Relaxed structures from a DFT study of an O vacancy holding one H in amorphous Ga-Zn oxide (Ga:Zn = 5:1)

They can include metastable forms and reference structures, such as a clean host or a free molecule. Learned potentials proposed many of the starting structures, and made any amorphous part.

A periodic cell (Ga60HO101Zn12, net moment 1 μB), relaxed in HSE06:
174
Lattice="12.8936 0 0 0 12.8936 0 0 0 12.8936" pbc="T T T"
O 3.913 11.685 0.022
O 9.302 1.086 0.122
O 0.495 4.871 0.111
Ga 7.466 1.31 0.154
O 11.887 2.374 0.188
O 3.594 5.598 0.21
O 2.114 2.846 0.254
Zn 7.271 7.68 0.347
O 1.124 12.881 0.433
O 0.204 7.442 0.486
Ga 5.366 5.177 0.582
O 3.141 8.67 0.625
Ga 12.295 9.303 0.745
Zn 10.124 12.284 0.748
Ga 2.224 4.589 0.816
O 11.631 11.085 0.825
O 8.035 9.417 1.174
O 8.544 4.058 1.348
O 11.101 5.752 1.336
O 10.695 8.336 1.304
Ga 4.996 12.521 1.259
O 6.008 6.744 1.404
Zn 2.216 1.299 1.483
O 5.567 3.828 1.699
O 0.788 10.06 1.765
Ga 0.193 11.885 1.765
Ga 12.826 6.269 1.887
O 7.256 1.444 1.977
Ga 12.042 2.121 1.997
Ga 2.413 9.298 2.146
O 11.564 0.356 2.243
O 3.878 0.681 2.281
Ga 7.165 3.275 2.315
Ga 9.963 4.676 2.3
O 1.507 5.312 2.376
O 6.169 11.725 2.366
O 9.151 11.955 2.454
O 0.849 2.153 2.736
Ga 8.469 10.262 2.782
O 11.134 3.4 2.945
Ga 10.419 7.573 3.015
O 3.503 10.422 3.08
Ga 5.765 6.869 3.17
Ga 7.564 0.041 3.277
O 2.033 7.965 3.324
O 12.223 7.294 3.435
Zn 5.371 10.273 3.386
O 1.086 12.349 3.447
O 9.495 6.018 3.512
Ga 2.498 6.227 3.606
O 4.245 5.936 3.82
O 6.08 8.56 3.811
O 9.473 9.02 3.768
Ga 10.557 12.866 3.755
Ga 4.459 0.702 4.015
O 7.497 3.553 4.086
O 9.108 1.015 4.195
Ga 0.777 1.064 4.251
O 7.627 11.16 4.295
O 6.266 0.759 4.45
Zn 2.326 11.052 4.494
O 4.413 2.467 4.605
Ga 0.635 8.024 4.646
O 6.586 6.19 4.667
Zn 11.814 3.222 4.753
O 0.687 9.894 4.805
O 11.931 1.223 4.928
Zn 8.304 5.247 4.951
O 1.373 6.285 5.02
O 10.892 11.591 4.976
Ga 6.277 2.586 5.132
O 3.627 12.453 5.203
Ga 4.871 5.501 5.579
Ga 6.5 8.003 5.608
Ga 9.382 9.181 5.612
O 1.73 1.895 5.671
Ga 9.207 2.127 5.654
Ga 12.138 10.506 5.705
O 10.165 3.702 5.782
Ga 3.437 2.805 6.112
Ga 7.267 11.312 6.093
O 12.752 4.142 6.18
O 3.12 4.603 6.157
O 8.271 7.832 6.186
O 11.109 8.989 6.157
O 6.118 9.827 6.193
O 5.621 3.999 6.338
O 7.567 2.361 6.445
Ga 1.38 5.187 6.445
O 5.102 7.085 6.542
O 3.153 9.756 6.458
O 0.544 8.002 6.636
Zn 11.286 0.153 6.699
O 8.862 10.566 6.719
O 8.178 5.246 6.937
Ga 3.721 12.761 7.022
O 9.674 1.074 7.131
Ga 11.188 4.57 7.089
O 10.751 6.374 7.145
O 12.367 11.463 7.26
O 6.935 12.647 7.29
Ga 1.187 1.542 7.41
O 3.998 1.649 7.429
Ga 2.003 8.774 7.424
Ga 4.723 9.884 7.385
Ga 11.815 7.852 7.475
Ga 6.881 4.223 7.715
O 1.965 12.752 7.674
Ga 8.958 6.693 7.762
Ga 8.003 1.205 7.942
O 12.381 1.29 8.02
O 4.661 11.594 8.039
O 1.006 5.501 8.19
O 2.883 7.343 8.153
Ga 4.729 7.006 8.413
Ga 8.766 10.024 8.465
Ga 0.815 11.585 8.493
O 1.839 2.819 8.552
O 5.916 5.538 8.776
O 9.11 8.277 8.768
O 5.258 8.728 8.759
O 1.47 9.903 8.832
O 7.335 2.834 8.865
O 11.528 4.216 8.895
Ga 6.268 12.115 9.077
O 12.024 8.293 9.203
O 7.194 10.459 9.178
Ga 0.531 3.964 9.266
Zn 3.508 1.957 9.45
O 9.045 5.849 9.533
Ga 2.085 6.347 9.516
O 10.098 10.883 9.502
O 8.013 0.256 9.608
Ga 12.283 1.061 9.824
O 5.435 0.797 9.851
O 0.408 12.434 10.148
Ga 10.499 5.017 10.237
O 3.867 6.267 10.211
Ga 6.36 2.311 10.335
O 4.745 3.264 10.306
Ga 11.134 9.491 10.25
Ga 5.182 5.003 10.413
Ga 5.946 9.502 10.369
Ga 0.858 9.343 10.539
Ga 9.397 12.352 10.463
O 0.051 2.604 10.604
O 1.21 5.064 10.625
Zn 8.664 7.445 10.596
O 5.41 11.253 10.629
O 10.673 0.84 10.664
O 3.002 0.556 10.929
O 1.493 7.605 10.877
O 9.866 3.803 11.448
O 11.407 6.259 11.364
O 4.587 8.8 11.438
Ga 4.672 12.744 11.364
O 7.352 8.754 11.46
O 1.971 10.542 11.475
O 10.062 8.757 11.596
Ga 1.668 12.382 11.625
Ga 0.325 6.339 11.792
O 7.297 2.676 11.851
O 6.254 5.332 11.868
H 12.541 9.372 11.947
Ga 10.344 2.158 12.002
Zn 3.524 7.287 12.053
O 9.002 11.538 12.064
Ga 0.489 3.13 12.286
Zn 8.151 4.52 12.287
Ga 3.554 10.002 12.324
Ga 8.672 9.802 12.356
O 8.728 6.528 12.519
O 5.873 0.43 12.715
Ga 10.48 6.996 12.86

A periodic cell (Ga60HO101Zn12, charge -1), relaxed in r2SCAN:
174
Lattice="12.8936 0 0 0 12.8936 0 0 0 12.8936" pbc="T T T"
O 3.925 11.665 0.024
O 9.339 1.124 0.186
Ga 7.495 1.297 0.173
O 11.947 2.358 0.18
O 0.513 4.832 0.164
O 2.178 2.83 0.262
O 3.609 5.591 0.279
Zn 7.277 7.725 0.35
O 1.131 12.873 0.446
O 0.327 7.393 0.546
Ga 5.397 5.162 0.594
O 3.158 8.679 0.605
Ga 12.34 9.325 0.792
Zn 10.136 12.301 0.76
Ga 2.244 4.564 0.89
O 11.61 11.102 0.951
O 8.063 9.438 1.138
O 8.551 4.046 1.339
O 11.086 5.779 1.276
O 10.739 8.354 1.264
Ga 5.04 12.464 1.263
O 6.027 6.752 1.389
Zn 2.254 1.273 1.474
O 5.58 3.833 1.744
O 0.81 10.088 1.844
Ga 0.198 11.906 1.815
Ga 12.824 6.212 1.886
O 7.245 1.434 1.997
Ga 12.095 2.165 1.996
Ga 2.442 9.307 2.136
O 11.588 0.414 2.266
O 3.911 0.644 2.265
Ga 7.189 3.268 2.334
Ga 9.973 4.703 2.262
O 6.222 11.684 2.391
O 1.499 5.247 2.463
O 9.15 12.008 2.469
O 0.908 2.158 2.733
Ga 8.435 10.31 2.733
O 11.189 3.462 2.929
Ga 10.421 7.59 2.969
O 3.54 10.421 3.092
Ga 5.78 6.863 3.159
Ga 7.587 0.054 3.322
O 2.004 7.972 3.291
O 12.216 7.254 3.429
Zn 5.398 10.266 3.449
O 9.49 6.032 3.481
O 1.095 12.351 3.499
Ga 2.487 6.254 3.629
O 9.441 9.042 3.654
Ga 10.566 0.029 3.758
O 4.24 5.957 3.812
O 6.12 8.551 3.809
Ga 4.461 0.7 4.009
O 7.531 3.545 4.109
O 9.111 1.058 4.212
Ga 0.796 1.09 4.266
O 7.687 11.172 4.354
O 6.265 0.765 4.466
Zn 2.363 11.028 4.523
O 4.399 2.473 4.58
O 6.584 6.146 4.649
Ga 0.593 8.048 4.63
Zn 11.822 3.261 4.75
O 0.746 9.892 4.845
O 11.945 1.269 4.94
Zn 8.346 5.293 4.957
O 10.886 11.658 5.005
Ga 6.273 2.591 5.125
O 1.425 6.403 5.103
O 3.642 12.442 5.199
Ga 9.386 9.184 5.496
Ga 4.876 5.515 5.567
Ga 6.559 7.988 5.606
Ga 12.152 10.538 5.648
O 1.749 1.915 5.685
Ga 9.193 2.168 5.673
O 11.185 8.913 5.741
O 10.167 3.73 5.777
O 8.36 7.754 6.029
Ga 3.461 2.833 6.119
O 3.106 4.63 6.138
O 12.76 4.198 6.168
O 6.147 9.808 6.193
Ga 7.359 11.254 6.173
O 5.569 3.977 6.333
O 3.145 9.719 6.425
O 7.544 2.366 6.471
Ga 1.384 5.239 6.483
O 5.149 7.092 6.539
Zn 11.274 0.146 6.708
O 0.467 8.007 6.772
O 8.923 10.425 6.782
O 8.125 5.213 6.929
Ga 3.746 12.774 7.015
Ga 11.191 4.577 7.105
O 10.668 6.348 7.108
O 9.688 1.114 7.154
Ga 11.628 7.916 7.268
O 12.356 11.429 7.254
O 6.998 12.632 7.312
Ga 1.196 1.534 7.414
O 4.038 1.659 7.422
Ga 2.011 8.743 7.443
Ga 4.717 9.885 7.354
Ga 6.841 4.189 7.709
O 1.979 12.739 7.66
Ga 8.862 6.652 7.801
Ga 8.015 1.217 7.974
O 12.385 1.277 8.014
O 4.691 11.598 8.009
O 2.908 7.279 8.118
O 1.011 5.493 8.24
Ga 4.768 7.026 8.406
Ga 8.844 9.75 8.534
Ga 0.833 11.55 8.472
O 1.879 2.807 8.551
O 10.661 8.662 8.584
O 5.866 5.505 8.774
O 8.103 8.043 8.75
O 5.178 8.773 8.77
O 1.497 9.88 8.828
O 7.327 2.848 8.892
O 11.57 4.183 8.899
Ga 6.299 12.099 9.086
O 7.285 10.494 9.222
Ga 0.573 3.944 9.291
Zn 3.532 1.934 9.454
O 9.145 5.818 9.544
Ga 2.107 6.351 9.547
O 10.035 10.896 9.578
O 7.98 0.34 9.678
O 5.414 0.791 9.844
Ga 12.275 1.034 9.823
Ga 11.25 9.533 10.134
O 0.413 12.411 10.133
O 4.74 3.24 10.346
Ga 10.574 5 10.261
O 3.867 6.288 10.285
Ga 6.009 9.5 10.335
Ga 6.373 2.284 10.363
Ga 5.16 4.988 10.427
Ga 9.354 12.346 10.476
O 0.087 2.568 10.601
Zn 8.549 7.386 10.578
Ga 0.741 9.39 10.572
O 5.38 11.234 10.605
O 10.669 0.837 10.677
O 1.269 5.018 10.679
O 1.394 7.617 10.796
O 3.001 0.56 10.946
O 11.486 6.293 11.324
O 4.645 8.781 11.441
O 1.974 10.542 11.444
Ga 4.676 12.73 11.368
O 9.914 3.811 11.489
O 10.091 8.738 11.517
O 7.354 8.78 11.507
Ga 1.665 12.374 11.628
Ga 0.39 6.334 11.848
O 7.31 2.677 11.878
O 6.264 5.324 11.866
Ga 10.384 2.153 12.022
Zn 3.636 7.271 12.119
O 8.973 11.583 12.119
H 12.712 9.391 12.183
Ga 0.557 3.118 12.273
Zn 8.175 4.525 12.281
Ga 8.736 9.808 12.311
Ga 3.57 9.991 12.265
O 8.728 6.528 12.5
O 5.91 0.394 12.716
Ga 10.486 7.071 12.769

A periodic cell (Ga60HO101Zn12, charge -1), relaxed in HSE06:
174
Lattice="12.8936 0 0 0 12.8936 0 0 0 12.8936" pbc="T T T"
O 3.944 11.656 0.015
O 9.333 1.12 0.162
Ga 7.493 1.302 0.168
O 11.944 2.367 0.182
O 0.515 4.842 0.156
O 2.164 2.844 0.262
O 3.614 5.588 0.297
Zn 7.288 7.727 0.365
O 1.139 12.866 0.443
O 0.321 7.398 0.538
Ga 5.399 5.158 0.603
O 3.163 8.682 0.602
Ga 12.327 9.341 0.795
Zn 10.128 12.304 0.767
Ga 2.236 4.575 0.886
O 11.607 11.112 0.974
O 8.074 9.447 1.147
O 8.559 4.05 1.347
O 11.093 5.788 1.287
O 10.743 8.35 1.271
Ga 5.04 12.47 1.257
O 6.027 6.75 1.395
Zn 2.251 1.283 1.468
O 5.599 3.832 1.745
O 0.808 10.091 1.835
Ga 0.2 11.911 1.811
Ga 12.826 6.235 1.887
O 7.263 1.436 1.991
Ga 12.09 2.171 1.996
Ga 2.43 9.298 2.125
O 11.584 0.426 2.271
O 3.911 0.643 2.261
Ga 7.202 3.266 2.337
Ga 9.979 4.71 2.265
O 6.209 11.691 2.392
O 1.493 5.26 2.456
O 9.149 12.01 2.479
O 0.901 2.16 2.731
Ga 8.451 10.312 2.744
O 11.188 3.468 2.926
Ga 10.426 7.589 2.973
O 3.525 10.405 3.083
Ga 5.762 6.865 3.16
Ga 7.587 0.054 3.321
O 1.992 7.967 3.28
O 12.218 7.261 3.434
Zn 5.384 10.261 3.426
O 9.497 6.035 3.483
O 1.083 12.363 3.492
Ga 2.479 6.255 3.629
O 9.443 9.037 3.663
Ga 10.568 0.04 3.762
O 4.228 5.961 3.815
O 6.094 8.546 3.814
Ga 4.465 0.703 4.001
O 7.527 3.548 4.11
O 9.111 1.059 4.219
Ga 0.785 1.097 4.26
O 7.682 11.171 4.349
O 6.265 0.773 4.45
Zn 2.349 11.046 4.491
O 4.403 2.467 4.584
O 6.567 6.148 4.642
Ga 0.598 8.054 4.63
Zn 11.812 3.27 4.752
O 11.944 1.282 4.933
O 0.741 9.893 4.851
Zn 8.328 5.305 4.957
O 10.907 11.676 5.005
Ga 6.275 2.592 5.124
O 1.437 6.418 5.111
O 3.639 12.45 5.189
Ga 9.383 9.154 5.504
Ga 4.871 5.508 5.563
Ga 6.544 7.985 5.604
O 1.738 1.907 5.686
Ga 9.191 2.167 5.68
O 11.182 8.913 5.749
Ga 12.146 10.535 5.653
O 10.171 3.721 5.796
O 8.342 7.742 6.025
Ga 3.448 2.821 6.106
O 3.102 4.616 6.121
O 12.755 4.227 6.156
O 6.152 9.799 6.2
Ga 7.364 11.239 6.169
O 5.572 3.978 6.33
O 3.158 9.704 6.448
O 7.541 2.356 6.466
Ga 1.389 5.239 6.477
O 5.146 7.078 6.539
Zn 11.275 0.148 6.707
O 0.468 8.012 6.778
O 8.921 10.405 6.774
O 8.119 5.214 6.937
Ga 3.74 12.765 7.005
Ga 11.196 4.585 7.106
O 10.667 6.352 7.121
O 9.688 1.117 7.155
Ga 11.632 7.918 7.272
O 12.357 11.426 7.253
O 7.016 12.618 7.308
Ga 1.207 1.522 7.42
O 4.01 1.65 7.414
Ga 4.728 9.881 7.363
Ga 2.013 8.739 7.452
Ga 6.832 4.191 7.71
O 1.978 12.726 7.654
Ga 8.864 6.642 7.813
Ga 8.018 1.211 7.969
O 12.398 1.263 8.019
O 4.706 11.602 7.989
O 2.912 7.285 8.141
O 1.044 5.476 8.237
Ga 4.768 7.025 8.402
Ga 8.85 9.753 8.534
Ga 0.828 11.55 8.471
O 1.868 2.791 8.563
O 10.677 8.67 8.587
O 5.851 5.502 8.778
O 8.13 8.045 8.754
O 5.193 8.764 8.771
O 1.492 9.884 8.825
O 7.321 2.843 8.879
O 11.579 4.2 8.898
Ga 6.309 12.096 9.078
O 7.288 10.49 9.22
Ga 0.577 3.945 9.292
Zn 3.535 1.932 9.457
O 9.148 5.818 9.552
Ga 2.108 6.348 9.557
O 10.034 10.894 9.58
O 7.992 0.334 9.668
O 5.429 0.786 9.845
Ga 12.285 1.036 9.826
Ga 11.247 9.535 10.141
O 0.427 12.417 10.132
O 4.749 3.239 10.335
Ga 10.575 4.996 10.263
O 3.858 6.277 10.303
Ga 6.013 9.502 10.337
Ga 6.376 2.285 10.353
Ga 5.155 4.986 10.432
Ga 9.361 12.346 10.475
O 0.081 2.573 10.605
Zn 8.565 7.396 10.586
Ga 0.746 9.393 10.561
O 5.385 11.235 10.589
O 10.68 0.832 10.676
O 1.252 5.024 10.677
O 1.369 7.615 10.783
O 3.014 0.546 10.95
O 11.474 6.287 11.334
O 4.646 8.79 11.438
Ga 4.69 12.724 11.362
O 9.915 3.8 11.478
O 10.086 8.739 11.52
O 7.353 8.787 11.515
O 1.967 10.535 11.453
Ga 1.674 12.369 11.626
Ga 0.376 6.342 11.845
O 7.306 2.672 11.869
O 6.253 5.31 11.873
Ga 10.39 2.148 12.015
Zn 3.658 7.269 12.129
O 8.991 11.574 12.113
H 12.663 9.395 12.18
Ga 0.548 3.131 12.273
Zn 8.18 4.519 12.285
Ga 8.733 9.808 12.314
Ga 3.568 9.989 12.263
O 8.732 6.533 12.508
O 5.916 0.39 12.715
Ga 10.488 7.071 12.778

A periodic cell (Ga60HO101Zn12, charge +1), relaxed in r2SCAN:
174
Lattice="12.8936 0 0 0 12.8936 0 0 0 12.8936" pbc="T T T"
O 0.484 5.007 0.114
O 3.934 11.708 0.062
O 9.361 1.11 0.188
Ga 7.513 1.309 0.161
O 11.932 2.364 0.183
O 2.093 2.93 0.236
O 3.617 5.645 0.179
Zn 7.234 7.678 0.309
O 11.588 10.914 0.299
O 0.076 7.593 0.411
O 1.202 0.01 0.49
Ga 5.385 5.176 0.56
O 3.023 8.716 0.638
Zn 10.077 12.268 0.723
Ga 2.238 4.671 0.791
Ga 12.22 9.23 0.971
O 7.992 9.415 1.159
O 8.549 4.031 1.329
O 11.069 5.799 1.322
Ga 5.055 12.534 1.28
O 6.005 6.742 1.392
O 10.601 8.391 1.376
Zn 2.333 1.417 1.455
O 5.558 3.804 1.664
Ga 12.812 6.286 1.811
O 0.661 10.161 1.862
O 7.267 1.415 1.985
Ga 12.091 2.029 1.974
Ga 0.477 12.026 1.969
O 11.69 0.162 2.176
Ga 2.383 9.364 2.187
O 3.923 0.701 2.288
Ga 7.16 3.261 2.298
Ga 9.983 4.633 2.268
O 1.507 5.387 2.342
O 6.211 11.698 2.388
O 9.256 11.873 2.437
O 0.891 2.094 2.721
Ga 8.436 10.224 2.78
O 11.163 3.332 2.885
Ga 10.38 7.532 3.062
O 3.483 10.472 3.118
Ga 5.777 6.869 3.158
Ga 7.595 0.033 3.302
O 2.012 8.013 3.336
O 12.228 7.358 3.363
Zn 5.357 10.266 3.387
O 9.518 5.948 3.525
Ga 2.496 6.271 3.602
O 1.261 12.371 3.621
Ga 10.608 12.805 3.744
O 4.239 5.954 3.807
O 6.104 8.571 3.794
O 9.438 8.992 3.783
Ga 4.468 0.684 4.043
O 9.162 0.993 4.133
O 7.504 3.535 4.069
Ga 0.866 1.116 4.323
O 7.709 11.186 4.319
O 6.287 0.748 4.46
O 4.414 2.458 4.614
Zn 11.82 3.214 4.71
O 6.587 6.175 4.657
Ga 0.607 8.026 4.659
Zn 2.438 10.953 4.72
O 0.699 9.898 4.819
O 11.963 1.204 4.868
Zn 8.311 5.215 4.939
O 1.327 6.271 4.984
O 10.913 11.579 5.017
Ga 6.285 2.577 5.12
O 3.712 12.432 5.273
Ga 9.213 2.102 5.61
Ga 4.877 5.515 5.57
Ga 6.51 8.01 5.6
Ga 9.374 9.193 5.624
O 1.787 1.944 5.721
O 10.161 3.683 5.716
Ga 12.159 10.489 5.751
O 11.115 8.964 6.119
Ga 7.287 11.312 6.116
Ga 3.522 2.856 6.168
O 12.75 4.113 6.157
O 3.128 4.645 6.164
O 8.273 7.817 6.161
O 6.103 9.845 6.172
O 5.594 3.98 6.337
O 7.583 2.352 6.427
Ga 1.367 5.184 6.423
O 5.102 7.108 6.53
O 3.118 9.789 6.461
O 0.535 7.988 6.64
Zn 11.313 0.144 6.7
O 8.876 10.556 6.772
O 8.162 5.208 6.904
Ga 11.163 4.544 7.048
O 9.692 1.055 7.093
O 10.704 6.338 7.061
Ga 3.793 12.8 7.081
O 12.394 11.465 7.296
O 6.92 12.655 7.296
Ga 1.223 1.555 7.442
Ga 11.779 7.799 7.439
Ga 1.973 8.784 7.448
Ga 4.719 9.896 7.387
O 4.058 1.686 7.487
Ga 6.877 4.198 7.71
Ga 8.924 6.654 7.742
O 2.013 12.768 7.705
Ga 8.024 1.196 7.93
O 12.402 1.289 8.024
O 2.882 7.353 8.132
O 4.668 11.583 8.097
O 0.994 5.505 8.174
Ga 4.734 7.009 8.402
Ga 8.809 9.975 8.519
Ga 0.859 11.597 8.517
O 1.865 2.834 8.587
O 5.922 5.534 8.756
O 8.954 8.2 8.776
O 5.24 8.74 8.769
O 7.351 2.817 8.859
O 11.516 4.196 8.856
O 1.458 9.896 8.873
Ga 6.303 12.103 9.102
Ga 0.512 3.967 9.239
O 11.869 8.156 9.164
O 7.231 10.461 9.218
Zn 3.523 1.982 9.486
O 9.014 5.776 9.512
Ga 2.091 6.343 9.491
O 8.068 0.237 9.593
O 10.164 10.774 9.58
Ga 12.303 1.061 9.835
O 5.475 0.785 9.869
Ga 10.493 4.994 10.206
O 3.869 6.268 10.189
O 0.449 12.446 10.189
Ga 6.388 2.311 10.345
O 4.768 3.261 10.335
Ga 5.196 5.01 10.402
Ga 11.297 9.41 10.36
Ga 5.957 9.491 10.377
Ga 9.432 12.29 10.44
O 0.018 2.635 10.603
O 1.191 5.059 10.617
Zn 8.637 7.386 10.577
Ga 0.834 9.398 10.614
O 10.712 0.779 10.702
O 5.412 11.234 10.663
O 1.522 7.619 10.884
O 3.047 0.605 10.975
O 11.379 6.244 11.348
Ga 4.714 12.75 11.383
O 9.902 3.79 11.455
O 7.363 8.733 11.45
O 4.618 8.787 11.504
O 1.992 10.567 11.535
Ga 0.289 6.391 11.698
O 10.085 8.699 11.653
Ga 1.735 12.411 11.655
O 7.349 2.67 11.85
O 6.278 5.342 11.849
Ga 10.377 2.144 11.995
Zn 3.489 7.308 12.021
O 8.974 11.542 12.07
Ga 0.468 3.235 12.263
Zn 8.171 4.516 12.271
Ga 8.675 9.784 12.347
H 11.956 11.066 12.31
Ga 3.593 10.02 12.359
O 8.702 6.505 12.512
O 5.923 0.426 12.724
Ga 10.438 7.04 12.831

A periodic cell (Ga60HO101Zn12, charge +1), relaxed in HSE06:
174
Lattice="12.8936 0 0 0 12.8936 0 0 0 12.8936" pbc="T T T"
O 0.486 5.012 0.106
O 3.955 11.704 0.059
O 9.358 1.103 0.164
Ga 7.515 1.315 0.155
O 11.932 2.365 0.186
O 2.084 2.943 0.24
O 3.616 5.649 0.196
Zn 7.244 7.684 0.327
O 11.584 10.908 0.29
O 0.071 7.598 0.413
O 1.214 0.002 0.491
Ga 5.384 5.179 0.567
O 3.021 8.731 0.633
Zn 10.069 12.267 0.722
Ga 2.23 4.681 0.79
Ga 12.214 9.234 0.965
O 8.01 9.424 1.167
O 8.557 4.033 1.335
O 11.076 5.802 1.325
Ga 5.063 12.54 1.276
O 6.007 6.741 1.401
O 10.61 8.38 1.381
Zn 2.335 1.423 1.452
O 5.574 3.808 1.662
Ga 12.809 6.305 1.817
O 0.651 10.168 1.856
O 7.285 1.418 1.978
Ga 12.093 2.03 1.976
Ga 0.48 12.031 1.969
O 11.697 0.166 2.181
Ga 2.367 9.364 2.178
O 3.93 0.701 2.285
Ga 7.168 3.26 2.298
Ga 9.99 4.636 2.268
O 1.497 5.394 2.338
O 6.208 11.702 2.388
O 9.265 11.877 2.443
O 0.891 2.09 2.72
Ga 8.453 10.232 2.788
O 11.168 3.335 2.878
Ga 10.382 7.531 3.066
O 3.472 10.45 3.118
Ga 5.76 6.873 3.162
Ga 7.598 0.037 3.304
O 1.986 8.009 3.313
O 12.223 7.351 3.376
Zn 5.348 10.26 3.364
O 9.522 5.949 3.521
Ga 2.487 6.278 3.596
O 1.258 12.376 3.618
Ga 10.613 12.814 3.746
O 4.226 5.964 3.81
O 6.08 8.567 3.803
O 9.44 8.989 3.787
Ga 4.473 0.687 4.038
O 9.166 0.994 4.137
O 7.496 3.54 4.067
Ga 0.862 1.115 4.319
O 7.709 11.191 4.316
O 6.287 0.759 4.443
O 4.417 2.452 4.619
Zn 11.814 3.219 4.71
O 6.57 6.177 4.655
Ga 0.606 8.03 4.661
Zn 2.439 10.954 4.714
O 0.695 9.895 4.829
O 11.965 1.215 4.857
Zn 8.293 5.225 4.936
O 1.348 6.293 4.997
O 10.933 11.597 5.019
Ga 6.286 2.58 5.118
O 3.712 12.44 5.267
Ga 9.214 2.099 5.616
Ga 4.87 5.511 5.569
Ga 6.499 8.004 5.602
Ga 9.371 9.163 5.63
O 1.776 1.937 5.725
O 10.17 3.671 5.733
Ga 12.154 10.488 5.754
O 12.748 4.143 6.142
O 11.114 8.96 6.115
Ga 7.296 11.296 6.115
Ga 3.508 2.844 6.157
O 3.126 4.631 6.15
O 8.263 7.801 6.154
O 6.111 9.834 6.182
O 5.598 3.983 6.333
O 7.582 2.339 6.419
Ga 1.374 5.186 6.419
O 5.099 7.096 6.535
O 3.124 9.785 6.48
O 0.534 7.994 6.647
Zn 11.312 0.141 6.702
O 8.874 10.529 6.769
O 8.158 5.206 6.91
Ga 11.171 4.55 7.047
O 9.692 1.055 7.094
O 10.704 6.34 7.072
Ga 3.784 12.795 7.074
O 12.392 11.459 7.298
O 6.94 12.64 7.292
Ga 1.232 1.543 7.45
Ga 11.779 7.803 7.438
Ga 4.726 9.896 7.392
O 4.028 1.681 7.482
Ga 1.973 8.784 7.458
Ga 6.869 4.204 7.71
O 2.009 12.754 7.701
Ga 8.926 6.644 7.751
Ga 8.025 1.191 7.924
O 12.413 1.275 8.03
O 4.681 11.589 8.077
O 1.025 5.491 8.173
O 2.884 7.362 8.151
Ga 4.733 7.012 8.405
Ga 8.801 9.969 8.522
Ga 0.851 11.597 8.519
O 1.852 2.819 8.601
O 7.345 2.814 8.844
O 5.911 5.533 8.76
O 8.92 8.194 8.772
O 5.242 8.739 8.773
O 11.528 4.21 8.853
O 1.442 9.896 8.874
Ga 6.305 12.103 9.094
Ga 0.517 3.97 9.242
O 11.843 8.166 9.158
O 7.229 10.464 9.221
Zn 3.523 1.987 9.493
O 9.027 5.779 9.517
Ga 2.093 6.344 9.499
O 8.076 0.235 9.584
O 10.152 10.767 9.582
Ga 12.311 1.066 9.838
O 5.489 0.782 9.872
Ga 10.499 4.99 10.207
O 3.866 6.263 10.197
O 0.461 12.456 10.189
Ga 6.394 2.311 10.334
O 4.778 3.262 10.325
Ga 5.194 5.01 10.405
Ga 11.287 9.411 10.361
Ga 5.957 9.495 10.379
Ga 9.433 12.291 10.437
O 0.011 2.642 10.61
O 1.18 5.068 10.614
Zn 8.639 7.39 10.582
Ga 0.838 9.402 10.618
O 5.402 11.234 10.646
O 10.719 0.776 10.697
O 1.51 7.619 10.883
O 3.059 0.6 10.983
O 9.907 3.78 11.446
O 11.374 6.242 11.354
Ga 4.726 12.748 11.382
O 7.361 8.742 11.46
O 4.622 8.794 11.508
O 1.999 10.572 11.53
Ga 0.282 6.395 11.698
O 10.084 8.699 11.659
Ga 1.743 12.412 11.653
O 7.348 2.666 11.84
O 6.268 5.33 11.855
Ga 10.385 2.139 11.989
Zn 3.496 7.312 12.027
O 8.983 11.534 12.062
Ga 0.463 3.241 12.267
Zn 8.175 4.51 12.275
Ga 8.675 9.784 12.348
H 11.942 11.048 12.299
Ga 3.596 10.025 12.354
O 8.703 6.51 12.517
O 5.933 0.422 12.723
Ga 10.437 7.036 12.835
